Relaxed structures from a DFT study of these cases:
- off-center O on Mo's site in Mo (Im-3m)
- interstitial O in Mo (Im-3m)

They can include metastable forms and reference structures, such as a clean host or a free molecule. Learned potentials proposed many of the starting structures, and made any amorphous part.

A periodic cell (216 Mo and 1 O atoms), relaxed in r2SCAN:
217
Lattice="-9.4532 9.4532 9.4532 9.4532 -9.4532 9.4532 9.4532 9.4532 -9.4532" pbc="T T T"
Mo 7.885 7.885 -7.883
Mo 11.029 7.872 -7.854
Mo 7.872 11.029 -7.853
Mo 6.3 6.3 -6.301
Mo 9.451 6.299 -6.295
Mo 9.438 9.437 -6.253
Mo 6.299 9.451 -6.295
Mo 4.736 4.736 -4.736
Mo 7.879 4.725 -4.727
Mo 11.029 4.724 -4.723
Mo 14.178 4.725 -4.727
Mo 4.725 7.879 -4.727
Mo 7.868 7.868 -4.717
Mo 11.029 7.869 -4.701
Mo 4.724 11.029 -4.723
Mo 7.869 11.029 -4.701
Mo 4.725 14.178 -4.727
Mo 6.304 6.304 -3.152
Mo 9.452 6.295 -3.144
Mo 12.605 6.295 -3.144
Mo 9.445 9.445 -3.128
Mo 6.295 9.452 -3.144
Mo 6.295 12.605 -3.144
Mo 7.872 1.576 -1.576
Mo 11.029 1.576 -1.575
Mo 14.186 1.576 -1.576
Mo 4.719 4.719 -1.57
Mo 7.872 4.723 -1.575
Mo 11.029 4.722 -1.574
Mo 1.576 7.872 -1.576
Mo 4.723 7.872 -1.575
Mo 7.872 7.872 -1.571
Mo 11.029 7.871 -1.567
Mo 1.576 11.029 -1.575
Mo 4.722 11.029 -1.574
Mo 7.871 11.029 -1.567
Mo 1.575 14.186 -1.576
Mo 6.297 0.004 0
Mo 9.451 0.003 0
Mo 12.607 0.003 0
Mo 15.761 0.004 0
O 1.572 1.579 0
Mo 6.297 3.147 0
Mo 9.451 3.148 0
Mo 12.607 3.148 0
Mo 3.16 3.161 0
Mo 0.004 6.297 0
Mo 3.147 6.297 0
Mo 6.3 6.3 0
Mo 9.451 6.296 0
Mo 12.607 6.296 0
Mo 9.448 9.448 0
Mo 0.003 9.451 0
Mo 3.148 9.451 0
Mo 6.296 9.451 0
Mo 0.003 12.607 0
Mo 3.148 12.607 0
Mo 6.296 12.607 0
Mo 0.004 15.761 0
Mo 4.719 -1.568 1.57
Mo 7.872 -1.572 1.575
Mo 11.029 -1.57 1.574
Mo 14.186 -1.572 1.575
Mo 4.732 1.576 1.599
Mo 7.872 1.576 1.576
Mo 11.029 1.576 1.575
Mo 14.186 1.576 1.576
Mo -1.568 4.72 1.57
Mo 1.576 4.732 1.6
Mo 4.719 4.719 1.57
Mo 7.872 4.723 1.575
Mo 11.029 4.722 1.574
Mo -1.572 7.872 1.575
Mo 1.576 7.872 1.576
Mo 4.723 7.872 1.575
Mo 7.872 7.872 1.571
Mo 11.029 7.871 1.567
Mo -1.57 11.029 1.574
Mo 1.576 11.029 1.575
Mo 4.722 11.029 1.574
Mo 7.871 11.029 1.567
Mo -1.572 14.186 1.575
Mo 1.575 14.186 1.576
Mo 1.576 1.575 1.943
Mo 9.452 -3.144 3.144
Mo 12.605 -3.144 3.144
Mo 9.452 6.295 3.144
Mo 12.605 6.295 3.144
Mo 9.445 9.445 3.128
Mo -3.144 9.452 3.144
Mo 6.295 9.452 3.144
Mo -3.144 12.605 3.144
Mo 6.295 12.605 3.144
Mo 3.153 -3.154 3.158
Mo 6.304 -3.153 3.152
Mo 3.167 -0.016 3.201
Mo 6.305 -0.002 3.158
Mo 9.453 0.002 3.151
Mo 12.605 0.002 3.151
Mo 9.453 3.149 3.151
Mo 12.605 3.149 3.151
Mo -3.154 3.153 3.158
Mo -0.016 3.167 3.2
Mo 3.167 3.167 3.2
Mo 6.305 3.153 3.158
Mo -3.153 6.304 3.152
Mo -0.002 6.305 3.158
Mo 3.153 6.305 3.158
Mo 6.304 6.304 3.152
Mo 0.002 9.453 3.151
Mo 3.149 9.453 3.151
Mo 0.002 12.605 3.151
Mo 3.149 12.605 3.151
Mo 7.868 -4.717 4.717
Mo 4.736 -1.585 4.736
Mo 7.879 -1.574 4.727
Mo 11.029 -1.573 4.723
Mo 7.88 1.576 4.73
Mo 11.029 1.576 4.727
Mo -1.585 4.736 4.736
Mo 4.736 4.736 4.736
Mo 7.879 4.725 4.727
Mo 11.029 4.724 4.723
Mo -4.717 7.868 4.717
Mo -1.574 7.879 4.727
Mo 1.576 7.88 4.73
Mo 4.725 7.879 4.727
Mo 7.868 7.868 4.717
Mo 11.029 7.869 4.701
Mo -1.573 11.029 4.723
Mo 1.576 11.029 4.727
Mo 4.724 11.029 4.723
Mo 7.869 11.029 4.701
Mo 4.735 1.576 4.752
Mo 1.576 4.735 4.752
Mo 1.576 1.576 4.858
Mo 6.3 -3.149 6.301
Mo 9.451 -3.148 6.295
Mo 12.606 -3.148 6.295
Mo 3.159 -0.008 6.325
Mo 6.31 -0.001 6.31
Mo 9.456 0 6.303
Mo 12.602 0 6.303
Mo -0.008 3.159 6.325
Mo 3.159 3.159 6.325
Mo 6.31 3.152 6.31
Mo 9.456 3.151 6.303
Mo 12.602 3.151 6.303
Mo -3.149 6.3 6.301
Mo -0.001 6.31 6.31
Mo 3.152 6.31 6.31
Mo 6.3 6.3 6.301
Mo 9.451 6.299 6.295
Mo 9.438 9.437 6.253
Mo -3.148 9.451 6.295
Mo 0 9.456 6.303
Mo 3.151 9.456 6.303
Mo 6.299 9.451 6.295
Mo -3.148 12.606 6.295
Mo 0 12.602 6.303
Mo 3.151 12.602 6.303
Mo 4.733 -4.73 7.878
Mo 7.885 -4.734 7.883
Mo 11.029 -4.721 7.853
Mo 4.733 -1.582 7.882
Mo 7.881 -1.582 7.878
Mo 1.576 1.576 7.909
Mo 4.733 1.576 7.887
Mo 7.883 1.576 7.879
Mo -4.73 4.733 7.878
Mo -1.582 4.733 7.882
Mo 1.576 4.733 7.887
Mo 4.733 4.733 7.882
Mo 7.881 4.733 7.878
Mo -4.734 7.885 7.884
Mo -1.582 7.881 7.878
Mo 1.576 7.883 7.879
Mo 4.733 7.881 7.878
Mo 7.885 7.885 7.883
Mo 11.029 7.872 7.854
Mo -4.721 11.029 7.854
Mo 7.872 11.029 7.853
Mo 6.308 -6.306 9.453
Mo 9.444 -6.293 9.453
Mo 6.304 -3.153 9.453
Mo 3.156 -0.005 9.453
Mo 6.308 -0.003 9.453
Mo -0.005 3.156 9.453
Mo 3.156 3.156 9.453
Mo 6.308 3.154 9.453
Mo -6.307 6.307 9.453
Mo -3.153 6.304 9.453
Mo -0.003 6.308 9.453
Mo 3.154 6.308 9.453
Mo 6.304 6.304 9.453
Mo -6.292 9.443 9.453
Mo 9.444 9.444 9.453
Mo 4.733 -4.73 11.028
Mo 4.733 -1.582 11.024
Mo 1.576 1.576 10.997
Mo 4.733 1.576 11.02
Mo -4.73 4.733 11.028
Mo -1.582 4.733 11.024
Mo 1.576 4.733 11.02
Mo 4.733 4.733 11.024
Mo 3.159 -0.008 12.581
Mo -0.008 3.159 12.581
Mo 3.159 3.159 12.581
Mo 1.576 1.576 14.048
Mo 4.735 1.576 14.154
Mo 1.576 4.735 14.154
Mo 3.153 -3.154 15.749
Mo 3.167 -0.016 15.706
Mo -3.154 3.153 15.749
Mo -0.016 3.167 15.706
Mo 3.167 3.167 15.706
Mo 1.576 1.575 16.963

A periodic cell (216 Mo and 1 O atoms), relaxed in r2SCAN:
217
Lattice="-9.4532 9.4532 9.4532 9.4532 -9.4532 9.4532 9.4532 9.4532 -9.4532" pbc="T T T"
Mo 11.029 7.868 -7.868
Mo 6.292 6.293 -6.293
Mo 9.459 6.309 -6.309
Mo 9.429 9.453 -6.296
Mo 4.727 4.728 -4.728
Mo 7.877 4.725 -4.725
Mo 11.029 4.729 -4.729
Mo 4.719 7.876 -4.719
Mo 7.871 7.876 -4.723
Mo 4.719 11.03 -4.719
Mo 7.871 11.03 -4.723
Mo 6.312 3.161 -3.161
Mo 9.458 3.157 -3.157
Mo 12.6 3.157 -3.157
Mo 9.454 6.306 -3.157
Mo 3.145 3.144 -3.144
Mo 3.15 6.296 -3.147
Mo 6.302 6.304 -3.149
Mo 3.149 9.453 -3.146
Mo 6.298 9.453 -3.149
Mo 3.15 12.61 -3.147
Mo 4.776 1.591 -1.591
Mo 7.901 1.583 -1.583
Mo 11.029 1.581 -1.581
Mo 14.156 1.583 -1.583
Mo 17.281 1.591 -1.591
Mo 1.576 4.721 -1.571
Mo 4.733 4.73 -1.577
Mo 7.885 4.734 -1.577
Mo 11.029 4.733 -1.578
Mo 1.576 7.875 -1.573
Mo 4.726 7.877 -1.573
Mo 7.878 7.88 -1.576
Mo 1.576 11.031 -1.573
Mo 4.726 11.029 -1.573
Mo 7.878 11.026 -1.576
Mo 1.576 14.185 -1.571
O 1.576 0 0
Mo 3.519 0 0
Mo 6.434 0 0
Mo 9.485 0 0
Mo 12.573 0 0
Mo 15.624 0 0
Mo 18.539 0 0
Mo 3.175 3.157 0
Mo 6.327 3.16 0
Mo 9.462 3.158 0
Mo 12.595 3.158 0
Mo 15.73 3.16 0
Mo 0 6.296 0
Mo 3.151 6.296 0
Mo 6.306 6.304 0
Mo 9.455 6.307 0
Mo 0.001 9.453 0
Mo 3.15 9.453 0
Mo 6.302 9.453 0
Mo 0 12.61 0
Mo 3.151 12.61 0
Mo 4.776 -1.591 1.591
Mo 7.901 -1.583 1.583
Mo 11.029 -1.581 1.581
Mo 14.156 -1.583 1.583
Mo 17.281 -1.591 1.591
Mo 1.576 1.585 1.585
Mo 4.776 1.591 1.591
Mo 7.901 1.583 1.583
Mo 11.029 1.581 1.581
Mo 14.156 1.583 1.583
Mo 17.281 1.591 1.591
Mo 1.576 4.721 1.571
Mo 4.733 4.73 1.577
Mo 7.885 4.734 1.577
Mo 11.029 4.733 1.578
Mo 1.576 7.875 1.573
Mo 4.726 7.877 1.573
Mo 7.878 7.88 1.576
Mo 1.576 11.031 1.573
Mo 4.726 11.029 1.573
Mo 7.878 11.026 1.576
Mo 1.576 14.185 1.571
Mo 3.145 -3.144 3.144
Mo 0.006 3.144 3.144
Mo 3.145 3.144 3.144
Mo -3.151 6.304 3.149
Mo 0.001 6.296 3.147
Mo 3.15 6.296 3.147
Mo 6.302 6.304 3.149
Mo -3.147 9.453 3.149
Mo 0.002 9.453 3.146
Mo 3.149 9.453 3.146
Mo 6.298 9.453 3.149
Mo -3.151 12.602 3.149
Mo 0.001 12.61 3.147
Mo 3.15 12.61 3.147
Mo 6.312 -3.161 3.161
Mo 9.458 -3.157 3.157
Mo 12.6 -3.157 3.157
Mo 3.175 0 3.157
Mo 6.327 0 3.16
Mo 9.462 0 3.158
Mo 12.595 0 3.158
Mo 15.73 0 3.16
Mo -3.161 3.161 3.161
Mo 6.312 3.161 3.161
Mo 9.458 3.157 3.157
Mo 12.6 3.157 3.157
Mo 9.454 6.306 3.157
Mo 4.727 -4.728 4.728
Mo 7.877 -4.725 4.725
Mo 11.029 -4.729 4.729
Mo 1.576 -1.571 4.721
Mo 4.733 -1.577 4.73
Mo 7.885 -1.577 4.734
Mo 11.029 -1.578 4.733
Mo 1.576 1.571 4.721
Mo 4.733 1.577 4.73
Mo 7.885 1.577 4.734
Mo 11.029 1.578 4.733
Mo -4.726 4.725 4.725
Mo -1.576 4.728 4.728
Mo 1.576 4.725 4.725
Mo 4.727 4.728 4.728
Mo 7.877 4.725 4.725
Mo 11.029 4.729 4.729
Mo -4.72 7.876 4.723
Mo -1.568 7.876 4.719
Mo 1.576 7.875 4.72
Mo 4.719 7.876 4.719
Mo 7.871 7.876 4.723
Mo -4.72 11.03 4.723
Mo -1.568 11.03 4.719
Mo 1.576 11.031 4.72
Mo 4.719 11.03 4.719
Mo 7.871 11.03 4.723
Mo 6.292 -6.293 6.293
Mo 9.459 -6.309 6.309
Mo 9.454 -3.157 6.306
Mo 3.15 -3.147 6.296
Mo 6.302 -3.149 6.304
Mo 0 0 6.296
Mo 3.151 0 6.296
Mo 6.306 0 6.304
Mo 9.455 0 6.307
Mo -3.151 3.149 6.304
Mo 0.001 3.147 6.296
Mo 3.15 3.147 6.296
Mo 6.302 3.149 6.304
Mo 9.454 3.157 6.306
Mo -6.308 6.309 6.309
Mo -3.141 6.293 6.293
Mo 0.005 6.296 6.296
Mo 3.146 6.296 6.296
Mo 6.292 6.293 6.293
Mo 9.459 6.309 6.309
Mo -6.278 9.453 6.296
Mo -3.126 9.453 6.293
Mo 0.009 9.453 6.296
Mo 3.142 9.453 6.296
Mo 6.277 9.453 6.293
Mo 9.429 9.453 6.296
Mo 11.029 -7.868 7.868
Mo 4.719 -4.719 7.876
Mo 7.871 -4.723 7.876
Mo 1.576 -1.573 7.875
Mo 4.726 -1.573 7.877
Mo 7.878 -1.576 7.88
Mo 1.576 1.573 7.875
Mo 4.726 1.573 7.877
Mo 7.878 1.576 7.88
Mo -4.72 4.723 7.876
Mo -1.568 4.719 7.876
Mo 1.576 4.72 7.875
Mo 4.719 4.719 7.876
Mo 7.871 4.723 7.876
Mo -4.677 7.862 7.862
Mo -1.552 7.87 7.87
Mo 1.576 7.873 7.873
Mo 4.703 7.87 7.87
Mo 7.828 7.862 7.862
Mo 11.029 7.868 7.868
Mo 9.429 -6.296 9.453
Mo 3.149 -3.146 9.453
Mo 6.298 -3.149 9.453
Mo 0.001 0 9.453
Mo 3.15 0 9.453
Mo 6.302 0 9.453
Mo -3.147 3.149 9.453
Mo 0.002 3.146 9.453
Mo 3.149 3.146 9.453
Mo 6.298 3.149 9.453
Mo -6.278 6.296 9.453
Mo -3.126 6.293 9.453
Mo 0.009 6.296 9.453
Mo 3.142 6.296 9.453
Mo 6.277 6.293 9.453
Mo 9.429 6.296 9.453
Mo 4.719 -4.719 11.03
Mo 7.871 -4.723 11.03
Mo 1.576 -1.573 11.031
Mo 4.726 -1.573 11.029
Mo 7.878 -1.576 11.026
Mo 1.576 1.573 11.031
Mo 4.726 1.573 11.029
Mo 7.878 1.576 11.026
Mo -4.72 4.723 11.03
Mo -1.568 4.719 11.03
Mo 1.576 4.72 11.031
Mo 4.719 4.719 11.03
Mo 7.871 4.723 11.03
Mo 3.15 -3.147 12.61
Mo 0 0 12.61
Mo 3.151 0 12.61
Mo -3.151 3.149 12.602
Mo 0.001 3.147 12.61
Mo 3.15 3.147 12.61
Mo 1.576 -1.571 14.185
Mo 1.576 1.571 14.185

A periodic cell (215 Mo and 1 O atoms), relaxed in r2SCAN:
216
Lattice="-9.4532 9.4532 9.4532 9.4532 -9.4532 9.4532 9.4532 9.4532 -9.4532" pbc="T T T"
Mo 7.917 10.967 -7.917
Mo 6.309 6.313 -6.309
Mo 9.453 9.414 -6.299
Mo 6.314 9.459 -6.314
Mo 4.728 7.873 -4.728
Mo 7.876 7.872 -4.721
Mo 11.03 7.872 -4.721
Mo 4.732 11.022 -4.732
Mo 4.73 14.175 -4.73
Mo 3.155 6.307 -3.155
Mo 6.301 6.299 -3.155
Mo 9.453 6.299 -3.15
Mo 12.606 6.299 -3.155
Mo 3.154 9.461 -3.154
Mo 6.303 9.452 -3.156
Mo 3.153 12.615 -3.153
Mo 3.139 3.143 -3.139
Mo 6.294 3.148 -3.149
Mo 12.612 3.148 -3.149
Mo 9.453 3.15 -3.15
Mo 4.712 1.573 -1.574
Mo 14.194 1.573 -1.574
Mo 1.582 4.735 -1.582
Mo 4.724 4.724 -1.574
Mo 7.875 4.723 -1.575
Mo 11.031 4.723 -1.575
Mo 1.578 7.885 -1.578
Mo 4.729 7.879 -1.577
Mo 7.879 7.875 -1.576
Mo 11.028 7.875 -1.576
Mo 1.577 11.031 -1.577
Mo 4.729 11.03 -1.578
Mo 7.879 11.025 -1.581
Mo 1.575 14.174 -1.575
Mo 4.725 14.179 -1.575
Mo 1.574 17.324 -1.574
Mo 6.296 -0.001 0
Mo 9.453 -0.001 0
Mo 12.611 -0.001 0
O 0 1.302 0
Mo 3.145 3.147 0
Mo 6.297 3.149 0
Mo 9.453 3.148 0
Mo 12.61 3.149 0
Mo 0 3.334 0
Mo 3.151 6.307 0
Mo 6.301 6.302 0
Mo 9.453 6.3 0
Mo 0 6.362 0
Mo 0 9.477 0
Mo 3.153 9.457 0
Mo 6.304 9.454 0
Mo 0 12.622 0
Mo 3.153 12.603 0
Mo 3.147 15.75 0
Mo 0 15.795 0
Mo 1.536 1.513 1.536
Mo 4.712 1.573 1.574
Mo 7.873 1.572 1.574
Mo 11.034 1.572 1.574
Mo 14.194 1.573 1.574
Mo -1.582 4.735 1.582
Mo 1.582 4.735 1.582
Mo 4.724 4.724 1.574
Mo 7.875 4.723 1.575
Mo 11.031 4.723 1.575
Mo -1.578 7.885 1.578
Mo 1.578 7.885 1.578
Mo 4.729 7.879 1.577
Mo 7.879 7.875 1.576
Mo 11.028 7.875 1.576
Mo -1.577 11.031 1.577
Mo 1.577 11.031 1.577
Mo 4.729 11.03 1.578
Mo 7.879 11.025 1.581
Mo -1.575 14.174 1.575
Mo 1.575 14.174 1.575
Mo 4.725 14.179 1.575
Mo -1.574 17.324 1.574
Mo 1.574 17.324 1.574
Mo 3.144 -3.141 3.144
Mo 3.139 0.006 3.139
Mo 6.297 -0.001 3.15
Mo 9.453 0.001 3.149
Mo 12.609 -0.001 3.15
Mo -3.139 3.143 3.139
Mo 0 3.147 3.145
Mo 3.139 3.143 3.139
Mo 6.294 3.148 3.149
Mo 12.612 3.148 3.149
Mo 9.453 3.15 3.15
Mo 0 15.75 3.147
Mo 9.453 -3.151 3.152
Mo -3.155 6.307 3.155
Mo 0 6.307 3.151
Mo 3.155 6.307 3.155
Mo 6.301 6.299 3.155
Mo 9.453 6.299 3.15
Mo 12.606 6.299 3.155
Mo -3.154 9.461 3.154
Mo 0 9.457 3.153
Mo 3.154 9.461 3.154
Mo 6.303 9.452 3.156
Mo -3.153 12.615 3.153
Mo 0 12.603 3.153
Mo 3.153 12.615 3.153
Mo 7.88 -4.729 4.729
Mo 11.027 -4.729 4.729
Mo 4.726 -1.58 4.726
Mo 7.877 -1.575 4.724
Mo 11.03 -1.575 4.724
Mo -1.574 1.573 4.712
Mo 1.574 1.573 4.712
Mo 4.721 1.568 4.721
Mo 7.875 1.577 4.724
Mo 11.031 1.577 4.724
Mo -1.574 4.724 4.724
Mo 1.574 4.724 4.724
Mo 4.724 4.722 4.724
Mo 7.878 4.726 4.729
Mo 11.028 4.726 4.729
Mo -4.728 7.873 4.728
Mo -1.577 7.879 4.729
Mo 1.577 7.879 4.729
Mo 4.728 7.873 4.728
Mo 7.876 7.872 4.721
Mo 11.03 7.872 4.721
Mo -4.732 11.022 4.732
Mo -1.578 11.03 4.729
Mo 1.578 11.03 4.729
Mo 4.732 11.022 4.732
Mo -4.73 14.175 4.73
Mo -1.575 14.179 4.725
Mo 1.575 14.179 4.725
Mo 4.73 14.175 4.73
Mo 6.314 -6.31 6.314
Mo 9.453 -6.306 6.308
Mo 6.299 -3.146 6.299
Mo 9.453 -3.146 6.302
Mo 0 -0.001 6.296
Mo 3.15 -0.001 6.297
Mo 6.299 0.008 6.299
Mo 9.453 0.004 6.3
Mo -3.149 3.148 6.294
Mo 0 3.149 6.297
Mo 3.149 3.148 6.294
Mo 9.453 3.15 6.3
Mo 6.3 3.162 6.3
Mo -6.309 6.313 6.309
Mo -3.155 6.299 6.301
Mo 0 6.302 6.301
Mo 3.155 6.299 6.301
Mo 6.309 6.313 6.309
Mo 9.453 6.297 6.306
Mo 9.453 9.414 6.299
Mo -6.314 9.459 6.314
Mo -3.156 9.452 6.303
Mo 0 9.454 6.304
Mo 3.156 9.452 6.303
Mo 6.314 9.459 6.314
Mo 4.729 -4.729 7.88
Mo 7.872 -4.718 7.872
Mo 4.724 -1.575 7.877
Mo 7.875 -1.569 7.875
Mo 1.574 1.572 7.873
Mo 4.724 1.577 7.875
Mo 7.876 1.578 7.876
Mo -1.575 4.723 7.875
Mo 1.575 4.723 7.875
Mo 4.729 4.726 7.878
Mo 7.879 4.721 7.879
Mo -4.721 7.872 7.876
Mo -1.576 7.875 7.879
Mo 1.576 7.875 7.879
Mo 4.721 7.872 7.876
Mo 7.879 7.87 7.879
Mo -7.917 10.967 7.917
Mo -1.581 11.025 7.879
Mo 1.581 11.025 7.879
Mo 7.917 10.967 7.917
Mo 6.308 -6.306 9.453
Mo 3.152 -3.151 9.453
Mo 6.302 -3.146 9.453
Mo 0 -0.001 9.453
Mo 3.149 0.001 9.453
Mo 6.3 0.004 9.453
Mo 0 3.148 9.453
Mo 6.3 3.15 9.453
Mo -3.15 3.15 9.453
Mo 3.15 3.15 9.453
Mo -3.15 6.299 9.453
Mo 0 6.3 9.453
Mo 3.15 6.299 9.453
Mo 6.306 6.297 9.453
Mo -6.299 9.414 9.453
Mo 6.299 9.414 9.453
Mo 4.729 -4.729 11.027
Mo 4.724 -1.575 11.03
Mo 1.574 1.572 11.034
Mo 4.724 1.577 11.031
Mo -1.575 4.723 11.031
Mo 1.575 4.723 11.031
Mo 4.729 4.726 11.028
Mo -4.721 7.872 11.03
Mo -1.576 7.875 11.028
Mo 1.576 7.875 11.028
Mo 4.721 7.872 11.03
Mo 0 -0.001 12.611
Mo 3.15 -0.001 12.609
Mo -3.149 3.148 12.612
Mo 0 3.149 12.61
Mo 3.149 3.148 12.612
Mo -3.155 6.299 12.606
Mo 3.155 6.299 12.606
Mo -1.574 1.573 14.194
Mo 1.574 1.573 14.194
